Relaxed surfaces of NiPtGe2 (Pmn21)

Miller indices refer to the conventional cell with roughly a = 3.5 Å, b = 5.5 Å, c = 5.9 Å. A slab's termination, or an adsorbate's site, needn't be the most stable one. Unless it was free, the lattice is the bulk crystal's, which may come from another functional.

A (001) slab (12 Ge, 6 Ni and 6 Pt atoms), relaxed in r2SCAN with the first 12 atoms held:
24
Lattice="3.6165 0 0 0 5.5179 0 0 0 31.1699" pbc="T T F"
Pt 1.808 4.108 11.445
Ge 0 2.376 12.049
Ge 1.808 0.325 13.115
Ni 0 4.132 13.751
Pt 0 1.41 14.447
Ge 1.808 3.142 15.052
Ge 0 5.193 16.118
Ni 1.808 1.386 16.754
Pt 1.808 4.108 17.45
Ge 0 2.376 18.054
Ge 1.808 0.325 19.121
Ni 0 4.132 19.757
Ge 1.808 0.123 7.106
Ni 0 4.232 8.028
Pt 0 1.371 8.348
Ge 1.808 3.066 8.972
Ge 0 5.287 10.166
Ni 1.808 1.381 10.801
Pt 0 1.401 20.474
Ge 1.808 3.199 21.015
Ge 0 5.513 22.506
Ni 1.808 1.521 22.701
Pt 1.808 4.099 23.307
Ge 0 2.404 24.062

A (101) slab (16 Ge, 8 Ni and 8 Pt atoms), relaxed in r2SCAN with the first 12 atoms held:
32
Lattice="5.5179 0 0 0 7.0104 0 0 0 25.6137" pbc="T T F"
Ni 1.386 0.769 11.086
Ni 4.132 4.274 11.086
Pt 4.108 1.365 11.445
Pt 1.41 4.87 11.445
Ge 0.325 2.796 12.307
Ge 5.193 6.301 12.307
Ge 2.376 0.95 13.306
Ge 3.142 4.455 13.306
Ni 4.132 2.408 14.184
Ni 1.386 5.913 14.184
Pt 1.41 3.004 14.544
Pt 4.108 6.509 14.544
Ge 3.174 0.982 7.182
Ge 2.344 4.487 7.182
Ni 1.41 2.436 8.222
Ni 4.108 5.941 8.222
Pt 4.06 3.119 8.331
Pt 1.457 6.624 8.331
Ge 5.164 1.017 9.094
Ge 0.354 4.522 9.094
Ge 2.424 2.804 10.267
Ge 3.093 6.309 10.267
Ge 0.266 0.983 15.389
Ge 5.252 4.488 15.389
Ge 3.144 2.73 16.518
Ge 2.374 6.235 16.518
Ni 4.189 0.68 17.231
Ni 1.328 4.185 17.231
Pt 1.35 1.353 17.52
Pt 4.168 4.859 17.52
Ge 5.088 2.729 18.481
Ge 0.43 6.234 18.481

A (120) slab (20 Ge, 10 Ni and 10 Pt atoms), relaxed in r2SCAN:
40
Lattice="6.0055 0 0 0 9.0975 0 0 0 24.6994" pbc="T T F"
Ge 4.049 2.866 7.324
Ge 5.276 7.612 7.273
Ni 4.133 0.564 7.685
Pt 4.953 5.147 7.69
Ge 1.03 4.221 8.362
Pt 2.006 1.997 8.574
Ge 2.265 8.598 8.554
Ni 0.998 6.648 8.676
Ge 5.578 1.544 9.206
Ge 3.349 6.077 9.218
Ni 4.078 3.534 9.747
Pt 4.778 8.097 9.75
Ni 1.089 0.363 10.747
Pt 1.821 4.902 10.761
Ge 2.374 2.415 11.002
Ge 0.465 6.985 11.033
Ge 5.463 4.314 11.466
Ge 3.342 8.872 11.522
Pt 4.798 1.804 11.699
Ni 4.117 6.33 11.799
Ni 1.114 3.262 12.901
Pt 1.796 7.788 13.001
Ge 0.339 0.72 13.178
Ge 2.46 5.278 13.234
Ge 3.468 2.608 13.666
Ge 5.377 7.177 13.697
Pt 4.823 4.69 13.939
Ni 4.092 0.132 13.952
Pt 1.775 1.495 14.95
Ni 1.076 6.059 14.953
Ge 0.346 3.516 15.482
Ge 2.575 8.049 15.493
Ni 4 2.945 16.023
Ge 5.268 0.994 16.146
Pt 5.009 7.595 16.125
Ge 4.033 5.371 16.337
Pt 1.95 4.445 17.009
Ni 1.131 9.028 17.014
Ge 2.273 1.98 17.427
Ge 1.046 6.726 17.375

A (011) slab (12 Ge, 6 Ni and 6 Pt atoms), relaxed in r2SCAN with the first 10 atoms held:
24
Lattice="3.6165 0 0 0 8.1555 0 0 0 25.6208" pbc="T T F"
Ge 1.808 7.3 10.384
Ge 0 1.317 11.173
Ge 0 4.649 11.937
Pt 1.808 2.934 12.039
Pt 0 7.053 12.085
Ni 0 1.252 13.618
Ni 1.808 5.338 13.627
Ge 1.808 7.779 13.768
Ge 1.808 2.877 14.448
Ge 0 5.05 15.236
Ge 0 5.696 7.269
Ge 0 0.948 7.782
Pt 1.808 7.374 7.985
Pt 0 3.345 8.165
Ni 1.808 1.565 9.577
Ge 1.808 4.039 9.655
Ni 0 5.695 9.7
Pt 1.808 6.669 16.047
Ge 0 0.23 16.155
Pt 0 2.656 16.162
Ni 1.808 0.956 17.502
Ni 0 5.054 17.589
Ge 1.808 3.422 17.917
Ge 1.808 6.649 18.519

A (111) slab (16 Ge, 8 Ni and 8 Pt atoms), relaxed in r2SCAN with the first 14 atoms held:
32
Lattice="6.5974 0 0 1.9825 6.7242 0 0 0 24.7245" pbc="T T F"
Ge 4.62 1.573 10.586
Ni 4.783 6.7 10.867
Ge 6.251 4.747 10.961
Ge 2.361 5.874 11.094
Pt 3.812 3.953 11.192
Ge 1.913 2.351 11.413
Ni 6.088 2.661 12.212
Pt 7.059 6.65 12.513
Ge 2.637 0.213 13.288
Ni 2.8 5.339 13.569
Ge 4.269 3.386 13.662
Ge 6.976 4.513 13.796
Pt 1.829 2.593 13.894
Ge 6.528 0.991 14.114
Pt 2.174 2.467 7.622
Ge 6.358 2.797 7.731
Ge 2.241 0.169 8.153
Ge 8.215 6.074 8.156
Ni 4.635 1.195 8.333
Pt 5.882 5.193 8.517
Ge 3.934 3.644 8.665
Ni 1.496 4.07 9.617
Pt 0.475 1.258 9.805
Ni 4.071 1.317 14.941
Pt 5.081 5.27 15.189
Ni 7.389 4.236 16.149
Ge 2.654 5.682 16.063
Pt 6.558 1.428 16.467
Ge 2.331 2.551 16.541
Ge 4.89 3.179 16.558
Ni 2.402 0.327 16.873
Ge 6.657 6.465 16.884

A (012) slab (32 Ge, 16 Ni and 16 Pt atoms), relaxed in r2SCAN with the first 28 atoms held:
64
Lattice="7.233 0 0 0 12.564 0 0 0 24.77" pbc="T T F"
Ge 0 7.721 11.009
Ge 3.617 7.721 11.009
Ni 0 0.204 11.06
Ni 3.617 0.204 11.06
Ge 1.808 2.01 11.32
Ge 5.425 2.01 11.32
Ge 0 4.322 11.363
Ge 3.617 4.322 11.363
Pt 1.808 6.132 11.66
Pt 5.425 6.132 11.66
Ge 1.808 11.276 11.729
Ge 5.425 11.276 11.729
Ni 1.808 8.92 12.385
Ni 5.425 8.92 12.385
Pt 0 2.327 13.008
Pt 3.617 2.327 13.008
Ge 0 0.004 13.646
Ge 3.617 0.004 13.646
Ni 0 5.05 13.698
Ni 3.617 5.05 13.698
Ge 1.808 6.857 13.957
Ge 5.425 6.857 13.957
Ge 0 9.169 14.001
Ge 3.617 9.169 14.001
Pt 1.808 10.978 14.297
Pt 5.425 10.978 14.297
Ge 1.808 3.559 14.366
Ge 5.425 3.559 14.366
Ni 1.808 11.862 7.528
Ge 5.425 7.263 8.017
Ge 3.67 2.978 8.297
Ge 7.179 2.978 8.297
Ge 5.425 9.846 8.428
Pt 3.983 5.376 8.475
Pt 6.866 5.376 8.475
Ge 1.808 9.812 8.484
Ni 0.279 8.028 8.688
Ni 3.338 8.028 8.688
Ge 3.707 12.162 8.688
Ge 7.142 12.162 8.688
Ge 1.808 6.29 8.855
Pt 5.425 1.366 9.012
Pt 1.808 1.521 8.963
Ni 1.808 4.102 9.825
Ni 5.425 3.912 9.963
Pt 3.647 10.095 10.334
Pt 7.202 10.095 10.334
Ni 5.425 1.224 14.895
Ni 1.808 1.113 14.993
Pt 0.066 7.129 15.659
Pt 3.551 7.129 15.659
Ni 3.822 9.873 16.204
Ni 7.027 9.873 16.204
Ge 3.675 1.359 16.561
Ge 7.174 1.359 16.561
Ge 0.127 4.876 16.712
Ge 3.49 4.876 16.712
Ge 1.808 11.578 16.742
Ge 5.425 11.831 16.669
Pt 1.808 3.127 16.767
Pt 5.425 3.277 16.767
Ge 1.808 8.77 16.797
Ge 5.425 8.308 17.03
Ni 5.425 5.989 17.162
